Relaxed structures: Fm-3m NaF(100) on P4mm BaTiO3(100)

8 cells of NaF(100) on 5 of BaTiO3(100), with [010] along [02-1]; the film is strained by −0.7% and −2.2% in the plane and +0.7% along its normal. The learned potential PET-MAD placed the film on the substrate, for up to three pairs of terminations. DFT then relaxed up to 6 Å on each side of the interface, with the rest of the substrate held and the rest of the film rigid, and the same atoms of each slab alone.

The interface (25 Ba, 64 F, 64 Na, 75 O and 25 Ti atoms), relaxed in r2SCAN+rVV10:
253
Lattice="-7.9523 4.0379 0 -3.9762 -8.0758 0 0 0 50.4" pbc="T T F"
O -5.971 -6.108 6.937
O -9.947 -2.07 6.937
O -5.971 -2.07 6.937
O -1.995 -2.07 6.937
O -5.971 1.968 6.937
Ba -3.967 -8.055 6.982
Ba -7.943 -4.018 6.982
Ba -3.967 -4.018 6.982
Ba -7.943 0.02 6.982
Ba -3.966 0.02 6.982
O -3.985 -6.096 8.848
Ti -5.949 -6.001 8.83
O -9.943 -4.107 8.84
O -5.966 -4.107 8.84
O -7.961 -2.058 8.848
O -3.985 -2.058 8.848
Ti -9.925 -1.964 8.83
Ti -5.949 -1.964 8.83
Ti -1.972 -1.964 8.83
O -9.943 -0.069 8.84
O -5.966 -0.069 8.84
O -1.99 -0.069 8.84
O -7.961 1.98 8.848
O -3.985 1.98 8.848
Ti -5.949 2.074 8.83
Ba -3.973 -8.062 10.887
O -5.966 -6.103 10.877
Ba -7.949 -4.024 10.887
Ba -3.973 -4.024 10.887
O -9.943 -2.065 10.877
O -5.966 -2.065 10.877
O -1.99 -2.065 10.877
Ba -7.949 0.014 10.887
Ba -3.973 0.014 10.887
O -5.966 1.973 10.877
O -3.976 -6.101 12.848
Ti -5.964 -5.989 12.848
O -9.94 -4.123 12.848
O -5.964 -4.123 12.848
O -7.952 -2.064 12.848
O -3.976 -2.063 12.848
Ti -9.94 -1.951 12.848
Ti -5.964 -1.951 12.848
Ti -1.988 -1.951 12.848
O -9.94 -0.085 12.848
O -5.964 -0.085 12.848
O -1.988 -0.085 12.848
O -7.952 1.974 12.848
O -3.976 1.974 12.848
Ti -5.964 2.087 12.848
Ba -3.976 -8.063 14.836
O -5.964 -6.101 14.836
Ba -7.952 -4.025 14.836
Ba -3.976 -4.025 14.836
O -9.94 -2.064 14.836
O -5.964 -2.063 14.836
O -1.988 -2.063 14.836
Ba -7.952 0.013 14.836
Ba -3.976 0.013 14.836
O -5.964 1.974 14.836
O -3.976 -6.101 16.824
Ti -5.964 -5.989 16.824
O -9.94 -4.123 16.824
O -5.964 -4.123 16.824
O -7.952 -2.064 16.824
O -3.976 -2.063 16.824
Ti -9.94 -1.951 16.824
Ti -5.964 -1.951 16.824
Ti -1.988 -1.951 16.824
O -9.94 -0.085 16.824
O -5.964 -0.085 16.824
O -1.988 -0.085 16.824
O -7.952 1.974 16.824
O -3.976 1.974 16.824
Ti -5.964 2.087 16.824
Ba -3.976 -8.063 18.812
O -5.964 -6.101 18.812
Ba -7.952 -4.025 18.812
Ba -3.976 -4.025 18.812
O -9.94 -2.064 18.812
O -5.964 -2.063 18.812
O -1.988 -2.063 18.812
Ba -7.952 0.013 18.812
Ba -3.976 0.013 18.812
O -5.964 1.974 18.812
O -3.938 -6.111 20.772
Ti -6.016 -5.971 20.797
O -9.933 -4.145 20.804
O -5.943 -4.125 20.795
O -7.914 -2.064 20.808
O -3.928 -2.064 20.796
Ti -10.018 -1.942 20.792
Ti -6.027 -1.929 20.794
Ti -2.047 -1.935 20.75
O -9.929 -0.096 20.795
O -5.948 -0.089 20.775
O -1.967 -0.101 20.805
O -7.92 1.962 20.8
O -3.924 1.964 20.807
Ti -6.032 2.08 20.799
O -5.879 -6.073 22.785
Ba -7.995 -4.04 22.778
Ba -3.987 -4.005 22.823
O -9.992 -2.072 22.791
O -1.964 -2.087 22.787
O -5.935 -2.015 22.786
Ba -7.979 -0.001 22.838
O -5.939 1.901 22.783
Ba -3.981 0.019 22.873
Ba -0.022 0.006 22.874
O -7.956 -2.106 24.645
Ti -2.061 -1.966 24.626
O -7.776 -6.107 24.724
Ti -5.976 -5.84 24.71
O -9.88 -4.227 24.689
O -5.95 -4.027 24.688
Ti -10.037 -1.975 24.725
Ti -6.139 -1.944 24.71
Ti -6.019 2.049 24.725
O -3.952 -6.115 24.848
O -3.864 -2.175 24.841
O -9.858 -0.184 24.84
O -1.977 -0.186 24.808
O -5.924 -0.14 24.842
O -7.85 1.949 24.834
Na -7.989 -4.088 26.452
F -9.844 -2.633 26.704
F -5.415 2.01 26.731
F -6.026 -5.522 26.808
F -6.555 -2.162 26.793
Na -3.114 0.612 26.872
Na -4.676 -3.225 26.979
Na -8.819 -0.804 27.161
Na -7.243 3.063 27.178
Na -3.977 -6.15 27.311
Na -5.968 -0.063 27.3
F -2.901 -4.152 27.602
F -4.021 -1.165 27.582
F -1.117 -0.041 27.592
F -7.938 1.038 27.614
Na -2.017 -2.095 27.718
F -7.974 -4.111 29.314
Na -6.01 -5.17 29.502
Na -6.914 -2.139 29.541
F -3.976 -6.143 29.635
F -4.996 -3.185 29.639
Na -9.91 -3.066 29.612
F -8.877 -1.111 29.622
F -5.98 -0.073 29.634
Na -5.008 1.973 29.567
F -6.948 3.034 29.617
Na -4.01 -1.108 29.741
F -3.068 0.957 29.673
Na -2.972 -4.14 29.755
Na -1.055 -0.044 29.753
Na -7.94 0.963 29.768
F -1.998 -2.099 29.873
F -5.99 -5.132 31.925
Na -7.954 -4.118 31.933
F -9.932 -3.1 31.931
Na -4.982 -3.13 31.945
F -6.963 -2.115 31.922
F -4.994 1.964 31.929
Na -3.992 -6.134 31.956
F -2.981 -4.135 32.007
Na -8.932 -1.09 31.953
F -4.002 -1.095 32.006
Na -5.972 -0.08 31.954
F -1.009 -0.064 32.008
F -7.948 0.939 32.01
Na -3.014 0.938 31.956
Na -6.97 2.972 31.955
Na -2.003 -2.096 32.052
F -3.987 -6.135 34.272
Na -5.975 -5.126 34.272
F -7.963 -4.117 34.272
Na -2.993 -4.117 34.272
Na -9.951 -3.107 34.272
F -4.981 -3.107 34.272
Na -6.969 -2.098 34.272
F -1.999 -2.098 34.272
F -8.957 -1.088 34.272
Na -3.987 -1.088 34.272
F -5.975 -0.079 34.272
Na -1.005 -0.079 34.272
Na -7.963 0.931 34.272
F -2.993 0.931 34.272
Na -4.981 1.94 34.272
F -6.969 2.95 34.272
Na -3.987 -6.135 36.561
F -5.975 -5.126 36.561
Na -7.963 -4.117 36.561
F -2.993 -4.117 36.561
F -9.951 -3.107 36.561
Na -4.981 -3.107 36.561
F -6.969 -2.098 36.561
Na -1.999 -2.098 36.561
Na -8.957 -1.088 36.561
F -3.987 -1.088 36.561
Na -5.975 -0.079 36.561
F -1.005 -0.079 36.561
F -7.963 0.931 36.561
Na -2.993 0.931 36.561
F -4.981 1.94 36.561
Na -6.969 2.95 36.561
F -3.987 -6.135 38.851
Na -5.975 -5.126 38.851
F -7.963 -4.117 38.851
Na -2.993 -4.117 38.851
Na -9.951 -3.107 38.851
F -4.981 -3.107 38.851
Na -6.969 -2.098 38.851
F -1.999 -2.098 38.851
F -8.957 -1.088 38.851
Na -3.987 -1.088 38.851
F -5.975 -0.079 38.851
Na -1.005 -0.079 38.851
Na -7.963 0.931 38.851
F -2.993 0.931 38.851
Na -4.981 1.94 38.851
F -6.969 2.95 38.851
F -5.967 -5.122 41.149
F -2.985 -4.112 41.149
F -9.944 -3.103 41.149
F -6.961 -2.093 41.149
F -3.979 -1.084 41.149
F -0.997 -0.074 41.149
F -7.955 0.935 41.149
F -4.973 1.945 41.149
Na -3.98 -6.132 41.156
Na -7.957 -4.113 41.156
Na -4.975 -3.103 41.156
Na -1.993 -2.094 41.156
Na -8.951 -1.084 41.156
Na -5.969 -0.075 41.156
Na -2.986 0.935 41.156
Na -6.963 2.954 41.156
Na -5.974 -5.128 43.44
Na -2.992 -4.118 43.44
Na -9.95 -3.109 43.44
Na -6.968 -2.099 43.44
Na -3.986 -1.09 43.44
Na -1.004 -0.08 43.44
Na -7.962 0.929 43.44
Na -4.98 1.939 43.44
F -3.985 -6.136 43.48
F -7.961 -4.117 43.48
F -4.979 -3.107 43.48
F -1.997 -2.098 43.48
F -8.955 -1.088 43.48
F -5.973 -0.079 43.48
F -2.991 0.931 43.48
F -6.967 2.95 43.48

The strained slab of Fm-3m NaF(100) alone (64 F and 64 Na atoms), relaxed in r2SCAN+rVV10:
128
Lattice="-7.9523 4.0379 0 -3.9762 -8.0758 0 0 0 30.24" pbc="T T F"
Na -3.986 -6.141 7.084
F -5.974 -5.13 7.068
Na -7.962 -4.121 7.083
F -2.992 -4.121 7.067
F -9.95 -3.111 7.069
Na -4.981 -3.112 7.084
F -6.969 -2.102 7.068
Na -1.998 -2.103 7.084
Na -8.957 -1.092 7.084
F -3.987 -1.092 7.069
Na -5.976 -0.083 7.084
F -1.004 -0.083 7.069
F -7.961 0.927 7.068
Na -2.992 0.926 7.087
F -4.98 1.937 7.07
Na -6.967 2.947 7.088
F -3.988 -6.139 9.381
Na -5.977 -5.131 9.377
F -7.964 -4.121 9.381
Na -2.994 -4.121 9.379
Na -9.951 -3.11 9.377
F -4.982 -3.111 9.381
Na -6.97 -2.102 9.376
F -2 -2.102 9.38
F -8.957 -1.091 9.381
Na -3.988 -1.093 9.378
F -5.976 -0.083 9.381
Na -1.007 -0.083 9.378
Na -7.964 0.927 9.377
F -2.994 0.927 9.382
Na -4.983 1.936 9.377
F -6.97 2.947 9.382
Na -3.988 -6.138 11.683
F -5.976 -5.129 11.682
Na -7.965 -4.12 11.683
F -2.993 -4.119 11.683
F -9.952 -3.109 11.683
Na -4.983 -3.111 11.683
F -6.971 -2.101 11.682
Na -1.998 -2.101 11.683
Na -8.956 -1.089 11.683
F -3.988 -1.092 11.683
Na -5.976 -0.083 11.684
F -1.006 -0.081 11.683
F -7.963 0.928 11.683
Na -2.995 0.928 11.683
F -4.982 1.937 11.683
Na -6.971 2.948 11.683
F -3.988 -6.138 13.984
Na -5.976 -5.128 13.984
F -7.965 -4.119 13.984
Na -2.994 -4.119 13.984
Na -9.953 -3.109 13.984
F -4.982 -3.109 13.984
Na -6.97 -2.1 13.984
F -2 -2.1 13.984
F -8.959 -1.09 13.984
Na -3.988 -1.09 13.984
F -5.976 -0.081 13.984
Na -1.006 -0.081 13.984
Na -7.965 0.929 13.984
F -2.994 0.929 13.984
Na -4.982 1.938 13.984
F -6.97 2.948 13.984
Na -3.988 -6.138 16.273
F -5.976 -5.128 16.273
Na -7.965 -4.119 16.273
F -2.994 -4.119 16.273
F -9.953 -3.109 16.273
Na -4.982 -3.109 16.273
F -6.97 -2.1 16.273
Na -2 -2.1 16.273
Na -8.959 -1.09 16.273
F -3.988 -1.09 16.273
Na -5.976 -0.081 16.273
F -1.006 -0.081 16.273
F -7.965 0.929 16.273
Na -2.994 0.929 16.273
F -4.982 1.938 16.273
Na -6.97 2.948 16.273
F -3.988 -6.138 18.563
Na -5.976 -5.128 18.563
F -7.965 -4.119 18.563
Na -2.994 -4.119 18.563
Na -9.953 -3.109 18.563
F -4.982 -3.109 18.563
Na -6.97 -2.1 18.563
F -2 -2.1 18.563
F -8.959 -1.09 18.563
Na -3.988 -1.09 18.563
F -5.976 -0.081 18.563
Na -1.006 -0.081 18.563
Na -7.965 0.929 18.563
F -2.994 0.929 18.563
Na -4.982 1.938 18.563
F -6.97 2.948 18.563
Na -3.982 -6.134 20.868
F -5.969 -5.124 20.861
Na -7.958 -4.115 20.868
F -2.987 -4.114 20.861
F -9.945 -3.105 20.861
Na -4.976 -3.105 20.868
F -6.963 -2.095 20.861
Na -1.994 -2.096 20.868
Na -8.952 -1.087 20.868
F -3.981 -1.086 20.861
Na -5.97 -0.077 20.868
F -0.999 -0.076 20.861
F -7.957 0.933 20.861
Na -2.988 0.932 20.868
F -4.975 1.942 20.861
Na -6.964 2.951 20.868
F -3.986 -6.138 23.192
Na -5.975 -5.13 23.153
F -7.963 -4.119 23.192
Na -2.993 -4.12 23.153
Na -9.952 -3.111 23.153
F -4.98 -3.11 23.192
Na -6.969 -2.101 23.153
F -1.998 -2.1 23.192
F -8.957 -1.091 23.192
Na -3.987 -1.092 23.153
F -5.974 -0.081 23.192
Na -1.005 -0.082 23.153
Na -7.963 0.927 23.153
F -2.992 0.929 23.192
Na -4.981 1.937 23.153
F -6.968 2.947 23.192

The interface (25 Ba, 64 F, 64 Na, 75 O and 25 Ti atoms), relaxed in r2SCAN+rVV10:
253
Lattice="-7.9523 4.0379 0 -3.9762 -8.0758 0 0 0 50.4" pbc="T T F"
O -3.88 -6.147 6.779
O -9.894 -4.188 6.801
O -5.917 -4.189 6.801
O -7.856 -2.109 6.779
O -3.88 -2.109 6.779
O -9.893 -0.151 6.801
O -5.917 -0.151 6.801
O -1.941 -0.151 6.801
O -7.856 1.929 6.779
O -3.88 1.929 6.779
Ti -6.04 -5.98 6.912
Ti -10.016 -1.942 6.912
Ti -6.04 -1.942 6.912
Ti -2.064 -1.942 6.912
Ti -6.04 2.096 6.912
Ba -7.971 -4.029 8.712
Ba -3.995 -4.029 8.712
Ba -7.971 0.009 8.712
Ba -3.995 0.009 8.712
Ba -0.019 0.009 8.712
O -5.942 -6.109 8.792
O -9.918 -2.072 8.792
O -5.942 -2.072 8.792
O -1.966 -2.072 8.792
O -5.942 1.966 8.792
O -3.928 -6.114 10.779
Ti -6.033 -5.975 10.797
O -9.921 -4.141 10.782
O -5.945 -4.141 10.782
O -7.904 -2.076 10.779
O -3.928 -2.076 10.779
Ti -10.009 -1.937 10.797
Ti -6.033 -1.937 10.797
Ti -2.057 -1.937 10.797
O -9.921 -0.103 10.782
O -5.945 -0.103 10.782
O -1.969 -0.103 10.782
O -7.904 1.962 10.779
O -3.928 1.962 10.779
Ti -6.033 2.101 10.797
Ba -3.976 -8.063 12.765
O -5.964 -6.101 12.765
Ba -7.952 -4.025 12.765
Ba -3.976 -4.025 12.765
O -9.94 -2.064 12.765
O -5.964 -2.063 12.765
O -1.988 -2.063 12.765
Ba -7.952 0.013 12.765
Ba -3.976 0.013 12.765
O -5.964 1.974 12.765
O -3.976 -6.101 14.753
Ti -5.964 -5.989 14.753
O -9.94 -4.123 14.753
O -5.964 -4.123 14.753
O -7.952 -2.064 14.753
O -3.976 -2.063 14.753
Ti -9.94 -1.951 14.753
Ti -5.964 -1.951 14.753
Ti -1.988 -1.951 14.753
O -9.94 -0.085 14.753
O -5.964 -0.085 14.753
O -1.988 -0.085 14.753
O -7.952 1.974 14.753
O -3.976 1.974 14.753
Ti -5.964 2.087 14.753
Ba -3.976 -8.063 16.741
O -5.964 -6.101 16.741
Ba -7.952 -4.025 16.741
Ba -3.976 -4.025 16.741
O -9.94 -2.064 16.741
O -5.964 -2.063 16.741
O -1.988 -2.063 16.741
Ba -7.952 0.013 16.741
Ba -3.976 0.013 16.741
O -5.964 1.974 16.741
O -3.976 -6.101 18.729
Ti -5.964 -5.989 18.729
O -9.94 -4.123 18.729
O -5.964 -4.123 18.729
O -7.952 -2.064 18.729
O -3.976 -2.063 18.729
Ti -9.94 -1.951 18.729
Ti -5.964 -1.951 18.729
Ti -1.988 -1.951 18.729
O -9.94 -0.085 18.729
O -5.964 -0.085 18.729
O -1.988 -0.085 18.729
O -7.952 1.974 18.729
O -3.976 1.974 18.729
Ti -5.964 2.087 18.729
Ba -3.975 -8.06 20.69
O -5.965 -6.105 20.708
Ba -7.955 -4.027 20.69
Ba -3.979 -4.031 20.691
O -9.935 -2.062 20.706
O -5.961 -2.068 20.708
O -1.985 -2.064 20.708
Ba -7.95 0.01 20.691
Ba -3.984 0.012 20.691
O -5.966 1.976 20.706
O -3.968 -6.092 22.733
Ti -5.986 -6.006 22.749
O -9.931 -4.095 22.74
O -5.974 -4.117 22.735
O -7.937 -2.069 22.737
O -3.96 -2.063 22.714
Ti -1.999 -1.965 22.728
O -9.927 -0.061 22.721
O -5.966 -0.078 22.737
O -1.99 -0.073 22.717
O -7.952 1.989 22.718
O -3.98 1.99 22.727
Ti -9.944 -1.963 22.755
Ti -5.98 -1.974 22.752
Ti -5.976 2.088 22.753
Ba -4.011 -8.048 24.589
Ba -7.951 -4.03 24.611
Ba -3.953 -4.039 24.578
O -9.921 -2.02 24.65
Ba -7.949 0.046 24.592
Ba -3.996 -0.022 24.575
O -5.994 1.982 24.645
O -5.982 -6.141 24.651
O -5.914 -2.094 24.654
O -1.986 -2.052 24.668
Na -2.034 -1.954 27.073
F -3.143 -3.939 27.341
F -3.994 -0.809 27.341
Na -5.139 -2.773 27.386
F -0.948 0.045 27.352
F -8.028 0.986 27.366
Na -2.881 1.217 27.425
Na -4.047 -5.98 27.508
Na -9.158 -1.038 27.467
Na -6.002 0.115 27.531
Na -6.917 2.961 27.502
F -6.001 -4.817 27.554
F -10.04 -3.07 27.613
F -7.136 -1.879 27.585
F -4.894 2.105 27.609
Na -8.013 -3.924 27.783
Na -3.071 -3.914 29.729
F -2.042 -1.937 29.711
Na -3.991 -0.895 29.728
Na -1.026 0.047 29.739
F -4.038 -5.97 29.788
Na -5.995 -4.923 29.837
F -5.037 -2.881 29.767
F -9.06 -0.934 29.791
F -6.013 0.094 29.8
Na -8.043 1.063 29.751
F -2.977 1.11 29.777
F -7.005 3.055 29.803
F -8.006 -3.942 29.944
Na -10.027 -2.971 29.866
Na -7.038 -1.898 29.85
Na -4.987 2.085 29.863
Na -4.034 -5.972 32.106
F -6.009 -4.954 32.123
F -3.048 -3.946 32.085
F -10.006 -2.952 32.134
Na -5.024 -2.924 32.098
F -7.019 -1.922 32.128
Na -2.043 -1.936 32.081
Na -9.02 -0.923 32.107
F -4.021 -0.915 32.085
Na -6.016 0.085 32.111
F -1.039 0.075 32.089
F -8.014 1.082 32.093
Na -3.017 1.092 32.102
F -5.014 2.095 32.133
Na -7.015 3.093 32.112
Na -8.005 -3.951 32.165
F -4.029 -5.977 34.414
Na -6.017 -4.967 34.414
F -8.005 -3.958 34.414
Na -3.035 -3.958 34.414
Na -9.994 -2.949 34.414
F -5.023 -2.949 34.414
Na -7.011 -1.939 34.414
F -2.041 -1.939 34.414
F -9 -0.93 34.414
Na -4.029 -0.93 34.414
F -6.017 0.08 34.414
Na -1.047 0.08 34.414
Na -8.006 1.089 34.414
F -3.035 1.089 34.414
Na -5.023 2.099 34.414
F -7.012 3.108 34.414
Na -4.029 -5.977 36.704
F -6.017 -4.967 36.704
Na -8.005 -3.958 36.704
F -3.035 -3.958 36.704
F -9.994 -2.949 36.704
Na -5.023 -2.949 36.704
F -7.011 -1.939 36.704
Na -2.041 -1.939 36.704
Na -9 -0.93 36.704
F -4.029 -0.93 36.704
Na -6.017 0.08 36.704
F -1.047 0.08 36.704
F -8.006 1.089 36.704
Na -3.035 1.089 36.704
F -5.023 2.099 36.704
Na -7.012 3.108 36.704
F -4.029 -5.977 38.993
Na -6.017 -4.967 38.993
F -8.005 -3.958 38.993
Na -3.035 -3.958 38.993
Na -9.994 -2.949 38.993
F -5.023 -2.949 38.993
Na -7.011 -1.939 38.993
F -2.041 -1.939 38.993
F -9 -0.93 38.993
Na -4.029 -0.93 38.993
F -6.017 0.08 38.993
Na -1.047 0.08 38.993
Na -8.006 1.089 38.993
F -3.035 1.089 38.993
Na -5.023 2.099 38.993
F -7.012 3.108 38.993
Na -4.023 -5.973 41.299
F -6.01 -4.963 41.292
Na -7.999 -3.954 41.299
F -3.028 -3.954 41.292
F -9.986 -2.944 41.292
Na -5.017 -2.945 41.299
F -7.004 -1.935 41.292
Na -2.035 -1.935 41.299
Na -8.993 -0.926 41.299
F -4.022 -0.925 41.292
Na -6.011 0.084 41.299
F -1.04 0.084 41.292
F -7.998 1.094 41.292
Na -3.029 1.093 41.299
F -5.016 2.103 41.292
Na -7.005 3.112 41.299
F -4.027 -5.977 43.622
Na -6.016 -4.969 43.583
F -8.004 -3.958 43.622
Na -3.034 -3.96 43.583
Na -9.992 -2.95 43.583
F -5.022 -2.949 43.622
Na -7.01 -1.94 43.583
F -2.039 -1.939 43.622
F -8.998 -0.93 43.622
Na -4.028 -0.931 43.583
F -6.016 0.08 43.622
Na -1.046 0.078 43.583
Na -8.004 1.088 43.583
F -3.033 1.089 43.622
Na -5.022 2.097 43.583
F -7.01 3.108 43.622
